Relaxed surfaces of CaLaAuSi3 (P6/mmm)

Miller indices refer to the conventional cell with roughly a = 8.3 Å, c = 8.8 Å. A slab's termination, or an adsorbate's site, needn't be the most stable one. Unless it was free, the lattice is the bulk crystal's, which may come from another functional.

A (10-11) slab (8 Au, 8 Ca, 8 La and 24 Si atoms), relaxed in r2SCAN with the first 24 atoms held:
48
Lattice="8.2711 0 0 4.1355 11.3924 0 0 0 25.0044" pbc="T T F"
Si 2.033 4.448 10.636
Si 6.239 4.448 10.636
Au 4.136 10.051 10.587
Si 8.271 10.067 10.652
La 2.068 1.192 11.101
La 6.203 1.192 11.101
Ca 4.136 6.889 11.101
Ca 8.271 6.889 11.101
Si 8.271 3.71 11.549
Au 4.136 3.727 11.614
Si 6.239 9.329 11.565
Si 10.304 9.329 11.565
Si 6.239 7.854 13.39
Si 10.304 7.854 13.39
Si 4.136 2.158 13.469
Au 8.271 2.225 13.471
Ca 2.068 4.637 13.886
Ca 6.203 4.637 13.886
La 4.136 10.333 13.886
La 8.271 10.333 13.886
Au 4.136 7.048 14.3
Si 8.271 7.116 14.302
Si 2.103 1.42 14.381
Si 6.168 1.42 14.381
Si 2.026 1.206 7.924
Si 6.243 1.208 7.921
Si 8.271 6.843 7.952
La 4.135 3.439 8.24
Au 4.135 6.852 8.242
La 8.27 3.468 8.36
Ca 6.255 9.205 8.367
Ca 10.287 9.205 8.367
Si 8.269 0.307 8.734
Si 6.308 5.918 8.74
Si 10.234 5.917 8.739
Au 4.136 0.252 8.769
Si 4.137 5.517 16.25
Au 8.272 5.454 16.155
Si 6.29 11.349 16.277
Si 10.252 11.348 16.276
La 6.271 7.981 16.62
La 10.272 7.981 16.619
Ca 4.136 2.371 16.703
Ca 8.271 2.401 16.718
Au 4.136 10.353 16.85
Si 2.132 4.643 17.046
Si 6.141 4.642 17.047
Si 8.272 10.373 17.031

A (0001) slab (8 Au, 8 Ca, 8 La and 24 Si atoms), relaxed in r2SCAN with the first 24 atoms held:
48
Lattice="8.2711 0 0 -4.1355 7.163 0 0 0 31.2218" pbc="T T F"
La 0 0 12.249
La 4.136 0 12.249
La -2.068 3.581 12.249
La 2.068 3.581 12.249
Si 2.033 1.173 14.489
Si 6.239 1.173 14.489
Si 0 2.347 14.489
Au 4.136 2.388 14.543
Au 0 4.775 14.543
Si 4.136 4.816 14.489
Si -2.103 5.99 14.489
Si 2.103 5.99 14.489
Ca 0 0 16.679
Ca 4.136 0 16.679
Ca -2.068 3.581 16.679
Ca 2.068 3.581 16.679
Au 4.136 2.388 18.815
Au 0 4.775 18.815
Si 2.033 1.173 18.869
Si 6.239 1.173 18.869
Si 0 2.347 18.869
Si 4.136 4.816 18.869
Si -2.103 5.99 18.869
Si 2.103 5.99 18.869
Ca 4.136 0 7.943
Ca -2.068 3.581 7.943
Ca 2.068 3.581 7.943
Ca 0 0 8.004
Au 4.136 2.388 9.849
Au 0 4.775 9.849
Si 2.029 1.171 10.035
Si 6.242 1.171 10.035
Si 0 2.343 10.035
Si 4.136 4.82 10.035
Si -2.107 5.992 10.035
Si 2.107 5.992 10.035
La 0 0 21.056
La 4.136 0 21.179
La -2.068 3.581 21.179
La 2.068 3.581 21.179
Si 1.997 1.153 23.293
Si 6.274 1.153 23.293
Si 0 2.306 23.293
Au 4.136 2.388 23.266
Au 0 4.775 23.266
Si 4.136 4.857 23.293
Si -2.138 6.01 23.293
Si 2.138 6.01 23.293

A (11-22) slab (16 Au, 16 Ca, 16 La and 48 Si atoms), relaxed in r2SCAN:
96
Lattice="12.1198 0 0 0 14.326 0 0 0 27.839" pbc="T T F"
Si 7.905 9.358 7.842
Si 1.89 12.097 7.903
Ca 10.775 10.592 8.016
La 4.735 10.857 7.97
Au 1.765 9.665 8.195
Au 7.787 11.733 8.348
Si 6.392 8.344 9.339
Si 0.292 13.156 9.317
La 3.258 0.019 9.43
Si 0.398 1.188 9.413
Si 6.516 6.025 9.445
Ca 9.347 7.129 9.39
Si 0.173 8.255 9.383
Si 6.235 13.29 9.375
Ca 9.311 0.033 9.469
Si 6.383 1.261 9.466
Si 0.355 5.949 9.493
La 3.284 7.103 9.454
La 1.827 3.57 10.807
Ca 7.897 3.613 10.772
Au 10.855 11.931 10.799
Si 4.926 2.37 10.891
Au 10.909 2.362 10.853
Au 4.981 4.806 10.935
Si 10.943 4.807 10.857
Au 4.905 9.544 10.905
Si 10.988 9.478 10.95
Si 4.937 12.003 10.923
Ca 7.9 10.695 11.022
La 1.847 10.765 10.968
Si 9.382 1.175 12.344
Si 3.44 13.168 12.34
Si 3.51 1.197 12.369
Si 3.43 5.989 12.426
Si 9.542 5.982 12.36
La 0.422 7.169 12.44
Ca 6.477 7.186 12.428
Si 3.446 8.343 12.431
Si 9.548 8.328 12.422
Si 9.511 13.146 12.448
La 0.412 14.31 12.405
Ca 6.465 14.314 12.435
Au 8.019 4.78 13.829
Si 8.061 2.349 13.886
Au 2.077 2.39 13.926
Ca 5.048 3.592 13.908
La 11.1 3.586 13.893
Si 2.028 4.813 13.895
Au 8.052 9.553 13.913
La 11.148 10.749 13.946
Ca 5.08 10.755 13.931
Si 8.1 11.976 13.944
Si 2.067 9.512 13.953
Au 2.109 11.943 14.01
Ca 3.651 0.023 15.411
La 9.706 0.006 15.399
Si 0.58 1.165 15.417
Si 6.682 1.18 15.408
Si 0.618 5.983 15.391
La 9.716 7.147 15.434
Ca 3.663 7.151 15.404
Si 6.698 13.152 15.413
Si 6.688 6.005 15.499
Si 0.746 8.338 15.495
Si 6.618 8.36 15.47
Si 0.586 13.145 15.479
Ca 2.228 3.532 16.817
Si 11.26 2.315 16.889
Au 5.223 2.382 16.934
La 8.281 3.602 16.871
Si 5.191 4.84 16.916
Si 5.202 9.533 16.948
Au 5.147 11.969 16.904
Au 11.393 4.768 17.04
Au 11.339 9.525 16.986
La 8.301 10.733 17.032
Si 11.305 11.97 16.982
Ca 2.231 10.776 17.067
Si 9.773 13.112 18.346
Ca 0.817 7.196 18.37
La 6.87 7.182 18.409
Si 3.746 8.424 18.373
Si 9.73 8.351 18.426
Si 3.612 13.188 18.394
Ca 0.781 14.292 18.449
La 6.844 14.266 18.385
Si 9.955 1.092 18.456
Si 3.736 1.181 18.5
Si 9.837 5.993 18.522
Si 3.893 6.127 18.464
Au 2.341 4.57 19.491
Au 8.363 2.502 19.644
Ca 11.473 3.429 19.823
La 5.393 3.694 19.869
Si 8.238 4.934 19.936
Si 2.223 2.195 19.997

A (0001) slab (8 Au, 8 Ca, 8 La and 24 Si atoms), relaxed in r2SCAN with the first 28 atoms held:
48
Lattice="8.2711 0 0 -4.1355 7.163 0 0 0 33.3576" pbc="T T F"
La 0 0 12.249
La 4.136 0 12.249
La -2.068 3.581 12.249
La 2.068 3.581 12.249
Si 2.033 1.173 14.489
Si 6.239 1.173 14.489
Si 0 2.347 14.489
Au 4.136 2.388 14.543
Au 0 4.775 14.543
Si 4.136 4.816 14.489
Si -2.103 5.99 14.489
Si 2.103 5.99 14.489
Ca 0 0 16.679
Ca 4.136 0 16.679
Ca -2.068 3.581 16.679
Ca 2.068 3.581 16.679
Au 4.136 2.388 18.815
Au 0 4.775 18.815
Si 2.033 1.173 18.869
Si 6.239 1.173 18.869
Si 0 2.347 18.869
Si 4.136 4.816 18.869
Si -2.103 5.99 18.869
Si 2.103 5.99 18.869
La 0 0 21.108
La 4.136 0 21.108
La -2.068 3.581 21.108
La 2.068 3.581 21.108
Ca -2.068 3.581 8.083
Ca 2.068 3.581 8.083
Au 4.136 2.414 9.896
Au 0 4.749 9.896
Si 2.052 1.167 10.049
Si 6.219 1.167 10.049
Si 0 2.299 9.998
Si 4.136 4.864 9.998
Si -2.083 5.996 10.049
Si 2.083 5.996 10.049
Si 2.013 1.187 23.338
Si 6.258 1.187 23.338
Si 0 2.373 23.334
Si 4.136 4.79 23.334
Si -2.122 5.976 23.338
Si 2.122 5.976 23.338
Au 4.136 2.376 23.376
Au 0 4.787 23.376
Ca 0 0 25.231
Ca 4.136 0 25.227

A (11-20) slab (12 Au, 12 Ca, 12 La and 36 Si atoms), relaxed in r2SCAN with the first 24 atoms held:
72
Lattice="8.8588 0 0 0 14.326 0 0 0 26.0141" pbc="T T F"
Si 2.19 1.173 12.026
Si 6.669 1.173 12.026
Ca 0 3.581 11.991
La 4.429 3.581 11.991
Si 2.19 5.99 11.956
Si 6.669 5.99 11.956
Si 2.19 8.336 11.956
Si 6.669 8.336 11.956
Ca 0 10.744 11.991
La 4.429 10.744 11.991
Si 2.19 13.152 12.026
Si 6.669 13.152 12.026
Ca 0 0 14.059
La 4.429 0 14.059
Si 2.19 2.347 14.059
Si 6.669 2.347 14.059
Au 2.136 4.775 14.059
Au 6.723 4.775 14.059
Ca 0 7.163 14.059
La 4.429 7.163 14.059
Au 2.136 9.551 14.059
Au 6.723 9.551 14.059
Si 2.19 11.979 14.059
Si 6.669 11.979 14.059
La 4.429 3.579 7.718
La 4.429 10.747 7.718
Si 2.422 1.169 7.781
Si 6.437 1.169 7.781
Ca 0 3.562 7.835
Si 2.182 5.975 7.824
Si 6.677 5.975 7.824
Si 2.182 8.351 7.824
Si 6.677 8.351 7.824
Ca 0 10.764 7.835
Si 2.422 13.157 7.781
Si 6.437 13.157 7.781
Ca 0 0 9.726
Ca 0 7.163 9.84
Au 2.13 2.417 9.913
Au 6.728 2.417 9.913
Si 2.222 4.857 9.89
Si 6.637 4.857 9.89
La 4.429 7.163 9.882
Si 2.222 9.469 9.89
Si 6.637 9.469 9.89
Au 2.13 11.909 9.913
Au 6.728 11.909 9.913
La 4.429 0 9.958
Si 2.233 1.156 16.091
Si 6.626 1.156 16.091
Ca 0 3.681 16.131
Ca 0 10.645 16.131
Si 2.233 13.17 16.091
Si 6.626 13.17 16.091
La 4.429 3.603 16.174
Si 2.239 5.964 16.224
Si 6.62 5.964 16.224
Si 2.239 8.362 16.224
Si 6.62 8.362 16.224
La 4.429 10.723 16.174
La 4.429 0 18.017
Au 2.06 2.59 18.018
Au 6.799 2.59 18.018
Au 2.06 11.736 18.018
Au 6.799 11.736 18.018
Ca 0 0 18.057
Ca 0 7.163 18.304
La 4.429 7.163 18.335
Si 2.219 4.976 18.369
Si 6.639 4.976 18.369
Si 2.219 9.35 18.369
Si 6.639 9.35 18.369

A (20-23) slab (20 Au, 20 Ca, 20 La and 60 Si atoms), relaxed in r2SCAN with the first 44 atoms held:
120
Lattice="8.2711 0 0 4.1355 27.8512 0 0 0 27.0319" pbc="T T F"
Si 2.033 3.337 11.434
Si 6.239 3.337 11.434
Si 4.136 17.216 11.473
Au 8.271 17.281 11.488
Au 4.136 2.435 12.248
Si 8.271 2.432 12.18
Si 6.168 16.31 12.219
Si 10.374 16.31 12.219
Ca 4.136 5.636 12.377
Ca 8.271 5.636 12.377
Ca 6.203 19.561 12.377
Ca 10.339 19.561 12.377
Au 4.136 8.836 12.506
Si 6.239 22.812 12.534
Si 10.304 22.812 12.534
Si 8.271 8.839 12.573
Si 2.033 7.934 13.32
Si 6.239 7.934 13.32
Au 4.136 21.841 13.265
Si 8.271 21.907 13.281
La 2.068 11.217 13.516
La 6.203 11.217 13.516
La 4.136 25.142 13.516
La 8.271 25.142 13.516
Si 6.168 14.499 13.712
Si 10.374 14.499 13.712
Si 4.136 0.527 13.751
Au 8.271 0.592 13.767
Si 4.136 13.594 14.459
Au 8.271 13.597 14.526
Si 6.239 27.472 14.497
Si 10.304 27.472 14.497
Ca 2.068 2.872 14.655
Ca 6.203 2.872 14.655
Ca 4.136 16.798 14.655
Ca 8.271 16.798 14.655
Si 2.033 6.123 14.813
Si 6.239 6.123 14.813
Au 8.271 19.999 14.784
Si 4.136 20.002 14.852
Au 4.136 5.152 15.544
Si 8.271 5.218 15.559
Si 6.168 19.096 15.598
Si 10.374 19.096 15.598
Ca 6.203 25.468 7.963
Ca 10.339 25.468 7.963
Si 2.03 0.763 8.126
Si 6.241 0.763 8.126
Si 4.136 14.675 8.177
Au 8.271 14.308 8.337
Si 4.136 27.564 8.746
Si 2.233 13.584 8.836
Si 6.038 13.584 8.836
Au 8.271 27.492 8.794
La 4.136 2.858 8.92
La 8.271 2.865 9.029
La 6.147 16.804 9.064
La 10.395 16.804 9.064
Si 8.271 6.193 9.256
Si 6.261 20.169 9.257
Si 10.281 20.169 9.257
Au 4.136 6.164 9.558
Si 1.963 5.154 9.881
Si 6.308 5.154 9.881
Si 8.271 19.147 9.862
Au 4.136 19.169 9.958
Ca 2.016 8.391 10.125
Ca 6.255 8.391 10.125
Ca 4.136 22.245 10.079
Ca 8.271 22.262 10.13
Au 4.136 25.444 10.084
Si 8.271 25.363 10.106
Si 2.102 11.661 10.177
Si 6.169 11.661 10.177
Au 8.271 10.691 10.967
Si 4.136 10.793 11.001
Si 6.231 24.695 11.109
Si 10.311 24.695 11.109
La 2.058 0.041 11.255
La 6.213 0.041 11.255
La 4.136 13.969 11.307
La 8.271 13.978 11.289
La 4.136 8.468 15.747
La 8.271 8.459 15.775
La 6.228 22.423 15.778
La 10.314 22.423 15.778
Au 4.136 11.799 16.131
Si 8.271 11.773 16.145
Si 6.252 25.711 16.058
Si 10.29 25.711 16.058
Si 2.019 10.665 16.681
Si 6.252 10.665 16.681
Au 4.136 24.694 16.737
Si 8.271 24.736 16.728
Ca 2.108 14.075 16.917
Ca 6.163 14.075 16.917
Ca 4.136 0.081 16.999
Ca 8.271 0.109 17.024
Au 8.271 3.203 17.029
Si 4.136 3.238 17.122
Si 6.097 17.27 17.128
Si 10.445 17.27 17.128
Au 8.271 16.308 17.53
Si 2.133 2.229 17.754
Si 6.138 2.229 17.754
Si 4.136 16.235 17.765
La 1.99 5.563 18.005
La 6.281 5.563 18.005
La 4.136 19.541 18.053
La 8.271 19.589 18.164
Si 4.136 22.678 18.182
Au 8.271 22.721 18.18
Si 1.98 8.962 18.422
Si 6.291 8.962 18.422
Au 4.136 7.748 18.629
Si 8.271 7.773 18.823
Si 6.139 21.637 18.814
Si 10.404 21.637 18.814
Ca 4.136 10.921 19.036
Ca 8.271 11.034 19.056

A (10-14) slab (20 Au, 20 Ca, 20 La and 60 Si atoms), relaxed in r2SCAN with the first 64 atoms held:
120
Lattice="8.2711 0 0 0 29.9902 0 0 0 30.1283" pbc="T T F"
Si 2.103 7.692 12.422
Si 6.168 7.692 12.422
Si 2.103 22.673 12.375
Si 6.168 22.673 12.375
Au 0 21.497 12.682
Si 4.136 21.551 12.721
Au 0 6.548 12.832
Si 4.136 6.571 12.769
Ca 2.068 12.882 13.11
Ca 6.203 12.882 13.11
La 2.068 27.877 13.11
La 6.203 27.877 13.11
Au 4.136 19.215 13.387
Si 0 4.212 13.498
Au 4.136 4.267 13.538
Si 0 19.193 13.451
Si 2.033 3.091 13.845
Si 6.239 3.091 13.845
Si 2.033 18.071 13.797
Si 6.239 18.071 13.797
Ca 0 9.46 14.168
Ca 4.136 9.46 14.168
La 0 24.455 14.168
La 4.136 24.455 14.168
Si 2.033 0.849 14.538
Si 6.239 0.849 14.538
Si 2.033 15.829 14.49
Si 6.239 15.829 14.49
Si 0 14.708 14.837
Au 4.136 14.653 14.798
Si 0 29.718 14.885
Au 4.136 29.695 14.948
Ca 2.068 6.038 15.226
Ca 6.203 6.038 15.226
La 2.068 21.034 15.226
La 6.203 21.034 15.226
Au 0 12.372 15.503
Si 4.136 12.349 15.566
Si 4.136 27.359 15.614
Au 0 27.414 15.654
Si 2.103 11.228 15.913
Si 6.168 11.228 15.913
Si 2.103 26.238 15.961
Si 6.168 26.238 15.961
Ca 0 2.617 16.283
Ca 4.136 2.617 16.283
La 0 17.612 16.283
La 4.136 17.612 16.283
Si 2.103 8.986 16.606
Si 6.168 8.986 16.606
Si 2.103 23.996 16.654
Si 6.168 23.996 16.654
Au 0 7.81 16.913
Si 4.136 7.865 16.953
Si 4.136 22.875 17.001
Au 0 22.852 17.064
La 2.068 14.19 17.341
La 6.203 14.19 17.341
Ca 2.068 29.185 17.341
Ca 6.203 29.185 17.341
Au 4.136 5.529 17.619
Si 0 5.506 17.682
Si 0 20.516 17.73
Au 4.136 20.571 17.769
Ca 0 0.132 8.017
Ca 4.136 0.197 8.07
Ca 2.066 26.658 8.996
Ca 6.205 26.658 8.996
Si 1.978 1.793 9.393
Si 6.293 1.793 9.393
Si 0 3.047 9.464
Au 4.136 2.979 9.644
Ca 0 23.171 10.043
Ca 4.136 23.158 10.042
Au 4.136 28.327 10.413
Si 0 28.37 10.429
Si 2.018 29.608 10.449
Si 6.253 29.608 10.449
La 1.994 4.761 11.043
La 6.278 4.761 11.043
Ca 2.072 19.778 11.116
Ca 6.199 19.778 11.116
Au 0 26.062 11.294
Si 4.136 26.092 11.443
Si 2.122 24.875 11.546
Si 6.149 24.875 11.546
La 0 1.308 12.073
La 4.136 1.281 12.09
Ca 0 16.329 12.153
Ca 4.136 16.337 12.173
Si 1.999 19.372 18.026
Si 6.273 19.372 18.026
Si 2.039 4.354 18.063
Si 6.233 4.354 18.063
La 4.136 10.757 18.347
La 0 10.783 18.477
Au 4.136 1.077 18.708
Si 2 17.15 18.69
Si 6.271 17.15 18.69
Si 1.952 2.086 18.76
Si 6.319 2.086 18.76
Si 0 0.871 18.944
Si 0 16.038 19.034
Au 4.136 15.96 19.024
La 2.071 7.35 19.486
La 6.201 7.35 19.486
Au 0 13.679 19.739
Si 4.136 13.61 19.767
Si 2.14 12.501 20.116
Si 6.131 12.501 20.116
La 0 3.809 20.483
La 4.136 3.832 20.613
Si 2.148 10.289 20.816
Si 6.123 10.289 20.816
Au 0 9.077 21.136
Si 4.136 9.17 21.184
Si 0 6.649 21.783
Au 4.136 6.73 21.766
Si 2.003 5.455 21.99
Si 6.268 5.455 21.99

A (20-23) slab (20 Au, 20 Ca, 20 La and 60 Si atoms), relaxed in r2SCAN with the first 42 atoms held:
120
Lattice="8.2711 0 0 4.1355 27.8512 0 0 0 26.9029" pbc="T T F"
Si 6.239 20.026 11.434
Si 10.304 20.026 11.434
Au 4.136 6.119 11.488
Si 8.271 6.053 11.473
Si 2.033 5.148 12.219
Si 6.239 5.148 12.219
Au 4.136 19.124 12.248
Si 8.271 19.121 12.18
Ca 2.068 8.399 12.377
Ca 6.203 8.399 12.377
Ca 4.136 22.324 12.377
Ca 8.271 22.324 12.377
Si 2.103 11.65 12.534
Si 6.168 11.65 12.534
Au 4.136 25.525 12.506
Si 8.271 25.528 12.573
Si 4.136 10.744 13.281
Au 8.271 10.679 13.265
Si 6.239 24.623 13.32
Si 10.304 24.623 13.32
La 2.068 0.054 13.516
La 6.203 0.054 13.516
La 4.136 13.98 13.516
La 8.271 13.98 13.516
Si 2.033 3.337 13.712
Si 6.239 3.337 13.712
Si 4.136 17.216 13.751
Au 8.271 17.281 13.767
Au 4.136 2.435 14.526
Si 8.271 2.432 14.459
Si 6.168 16.31 14.497
Si 10.374 16.31 14.497
Ca 4.136 5.636 14.655
Ca 8.271 5.636 14.655
Ca 6.203 19.561 14.655
Ca 10.339 19.561 14.655
Au 4.136 8.836 14.784
Si 6.239 22.812 14.813
Si 10.304 22.812 14.813
Si 8.271 8.839 14.852
Au 4.136 21.841 15.544
Si 8.271 21.907 15.559
Ca 8.271 0.224 7.978
Ca 4.136 0.344 7.995
Ca 6.204 14.309 7.965
Ca 10.338 14.309 7.965
Si 6.241 17.458 8.127
Si 10.301 17.458 8.127
Si 8.271 3.486 8.201
Au 4.136 3.523 8.391
Si 1.982 2.302 8.61
Si 6.289 2.302 8.61
Au 4.136 16.333 8.786
Si 8.271 16.411 8.757
La 4.136 19.551 8.919
La 1.988 5.696 9.019
La 6.283 5.696 9.019
La 8.271 19.556 9.025
Si 2.131 9.036 9.255
Si 6.14 9.036 9.255
Si 8.271 22.876 9.262
Au 4.136 22.84 9.489
Si 4.136 8.025 9.898
Si 6.302 21.85 9.897
Si 10.24 21.85 9.897
Au 8.271 8.056 10.003
Ca 4.136 11.12 10.132
Ca 8.271 11.109 10.069
Si 4.136 14.22 10.117
Au 8.271 14.288 10.087
Ca 6.245 25.048 10.11
Ca 10.297 25.048 10.11
Si 2.019 0.605 10.355
Si 6.252 0.605 10.355
Si 4.136 27.343 10.883
Au 8.271 27.326 10.901
Si 2.096 13.542 11.116
Si 6.175 13.542 11.116
La 4.136 2.804 11.279
La 8.271 2.809 11.255
La 6.21 16.732 11.254
La 10.333 16.732 11.254
Si 2.039 7.92 15.637
Si 6.232 7.92 15.637
La 4.136 25.141 15.736
La 8.271 25.151 15.719
La 2.088 11.256 15.777
La 6.183 11.256 15.777
Si 4.136 0.469 16.023
Au 8.271 0.581 16.067
Si 6.154 14.554 16.064
Si 10.389 14.554 16.064
Au 8.271 13.535 16.736
Si 4.136 13.579 16.733
Ca 2.018 2.871 16.905
Ca 6.253 2.871 16.905
Si 6.238 27.454 16.851
Si 10.305 27.454 16.851
Ca 4.136 16.786 17
Ca 8.271 16.824 17.012
Au 8.271 19.94 17.071
Si 1.955 6.097 17.161
Si 6.316 6.097 17.161
Si 4.136 19.966 17.154
Au 4.136 5.129 17.476
Si 8.271 5.046 17.783
Si 6.144 18.949 17.753
Si 10.398 18.949 17.753
La 6.258 22.304 17.963
La 10.284 22.304 17.963
La 8.271 8.377 18.061
La 4.136 8.429 18.186
Si 8.271 11.52 18.182
Au 4.136 11.556 18.174
Si 6.369 25.534 18.196
Si 10.173 25.534 18.196
Au 4.136 24.812 18.688
Si 2.002 10.479 18.819
Si 6.269 10.479 18.819
Si 8.271 24.438 18.844

A (21-30) slab (16 Au, 16 Ca, 16 La and 48 Si atoms), relaxed in r2SCAN with the first 36 atoms held:
96
Lattice="8.8588 0 0 0 21.8833 0 0 0 26.4694" pbc="T T F"
Si 2.19 3.868 11.437
Si 6.669 3.868 11.437
Si 2.19 14.863 11.391
Si 6.669 14.863 11.391
Ca 0 1.563 11.881
La 4.429 1.563 11.881
Ca 0 12.505 11.881
La 4.429 12.505 11.881
Si 2.19 21.142 12.325
Si 6.669 21.142 12.325
Si 2.19 10.147 12.371
Si 6.669 10.147 12.371
Si 2.19 7.842 12.814
Si 6.669 7.842 12.814
Au 2.136 18.757 12.783
Au 6.723 18.757 12.783
Ca 0 5.471 13.235
La 4.429 5.471 13.235
Ca 0 16.412 13.235
La 4.429 16.412 13.235
Si 2.19 3.1 13.655
Si 6.669 3.1 13.655
Au 2.136 14.068 13.686
Au 6.723 14.068 13.686
Si 2.19 0.795 14.099
Si 6.669 0.795 14.099
Si 2.19 11.683 14.145
Si 6.669 11.683 14.145
Ca 0 9.379 14.588
La 4.429 9.379 14.588
Ca 0 20.32 14.588
La 4.429 20.32 14.588
Si 2.19 7.074 15.032
Si 6.669 7.074 15.032
Si 2.19 17.962 15.078
Si 6.669 17.962 15.078
Ca 0 11.878 7.958
La 4.429 0.764 8.141
Si 1.207 9.142 8.441
Si 7.652 9.142 8.441
Si 2.236 7.025 8.639
Si 6.623 7.025 8.639
Si 2.186 17.697 8.58
Si 6.673 17.697 8.58
Au 2.232 20.113 8.616
Au 6.627 20.113 8.616
La 4.429 4.872 9.069
La 4.429 15.56 9.13
Ca 0 4.789 9.163
Ca 0 15.617 9.197
Si 2.178 13.379 9.526
Si 6.681 13.379 9.526
Si 2.284 2.444 9.569
Si 6.575 2.444 9.569
Si 2.22 0.154 10.103
Si 6.638 0.154 10.103
Au 1.973 10.954 10.052
Au 6.886 10.954 10.052
La 4.429 8.705 10.272
Ca 0 19.449 10.518
La 4.429 19.519 10.563
Ca 0 8.418 10.939
Si 2.25 17.185 10.886
Si 6.609 17.185 10.886
Au 2.21 6.25 11.005
Au 6.649 6.25 11.005
La 4.429 2.283 15.543
Au 2.144 4.669 15.589
Au 6.715 4.669 15.589
Si 2.244 15.63 15.579
Si 6.615 15.63 15.579
Ca 0 13.413 15.763
Ca 0 2.295 15.94
La 4.429 13.306 16.06
Si 2.269 10.831 16.369
Si 6.59 10.831 16.369
Au 2.258 21.856 16.442
Au 6.6 21.856 16.442
Si 2.089 8.558 16.862
Si 6.77 8.558 16.862
Si 2.33 19.434 16.953
Si 6.529 19.434 16.953
Ca 0 6.282 17.097
La 4.429 6.498 17.297
La 4.429 17.155 17.273
Ca 0 17.281 17.335
Si 3.134 3.905 17.803
Si 5.724 3.905 17.803
Au 1.889 12.746 17.808
Au 6.97 12.746 17.808
Si 2.184 15.132 17.897
Si 6.675 15.132 17.897
Si 3.174 1.594 18.206
Si 5.685 1.594 18.206
Ca 0 10.245 18.231
La 4.429 20.881 18.633

A (10-12) slab (12 Au, 12 Ca, 12 La and 36 Si atoms), relaxed in r2SCAN with the first 28 atoms held:
72
Lattice="8.2711 0 0 0 16.8437 0 0 0 28.2295" pbc="T T F"
Au 0 13.906 12.148
Si 4.136 13.899 12.215
Si 0 5.504 12.258
Au 4.136 5.567 12.282
Si 2.103 12.901 12.833
Si 6.168 12.901 12.833
Si 2.033 4.506 12.875
Si 6.239 4.506 12.875
Ca 2.068 7.705 13.471
Ca 6.203 7.705 13.471
La 2.068 16.127 13.471
La 6.203 16.127 13.471
Si 2.033 2.509 14.109
Si 6.239 2.509 14.109
Si 2.103 10.905 14.067
Si 6.168 10.905 14.067
Si 0 1.511 14.726
Au 0 9.844 14.66
Si 4.136 9.907 14.684
Au 4.136 1.505 14.794
Ca 0 4.659 15.355
Ca 4.136 4.659 15.355
La 0 13.081 15.355
La 4.136 13.081 15.355
Au 4.136 7.813 15.915
Si 0 7.807 15.983
Au 0 16.318 16.05
Si 4.136 16.255 16.025
Ca 0 0.228 7.989
Ca 4.136 0.31 8.023
Si 0 3.41 8.669
Si 1.983 2.179 8.911
Si 6.288 2.179 8.911
Au 4.136 3.418 8.86
La 1.989 5.485 9.774
La 6.282 5.485 9.774
Ca 2.047 13.967 9.802
Ca 6.224 13.967 9.802
Si 2.019 0.318 10.467
Si 6.252 0.318 10.467
Si 2.13 8.764 10.463
Si 6.141 8.764 10.463
Au 4.136 15.91 10.769
Si 0 15.96 10.771
Si 4.136 7.676 10.968
Au 0 7.683 11.064
La 4.136 2.332 11.634
La 0 2.353 11.614
Ca 0 10.678 11.568
Ca 4.136 10.7 11.625
Si 2.038 6.787 16.634
Si 6.233 6.787 16.634
Si 2.104 15.266 16.679
Si 6.167 15.266 16.679
Ca 2.012 1.618 17.213
Ca 6.259 1.618 17.213
La 2.074 10.073 17.249
La 6.197 10.073 17.249
Si 2.136 13.252 17.843
Si 6.135 13.252 17.843
Si 1.956 4.773 17.887
Si 6.315 4.773 17.887
Au 4.136 3.768 18.075
Si 0 3.651 18.371
Au 0 12.16 18.423
Si 4.136 12.26 18.451
La 0 6.881 19.112
La 4.136 6.934 19.229
Si 0 9.962 19.647
Au 4.136 10.03 19.619
Si 2.003 8.861 20.15
Si 6.268 8.861 20.15
